Relaxed crystal structures

Cd2P2O7 (C2/m), relaxed in r2SCAN:
{"group": "C2/m", "cell": {"a": 6.825, "b": 8.909, "c": 4.608, "beta": 101.42}, "sites": [["Cd", "4h", 0, 0.3067, 0.5], ["P", "4i", 0.2138, 0, 0.9122], ["O", "2a", 0, 0, 0], ["O", "4i", 0.3642, 0, 0.203], ["O", "8j", 0.2258, 0.1426, 0.7334]]}

Cd2Ir2O7 (Fd-3m), relaxed in r2SCAN:
{"group": "Fd-3m", "origin": 2, "cell": {"a": 10.122}, "sites": [["Cd", "16c", 0, 0, 0], ["Ir", "16d", 0.5, 0.5, 0.5], ["O", "8a", 0.125, 0.125, 0.125], ["O", "48f", 0.4256, 0.125, 0.125]]}
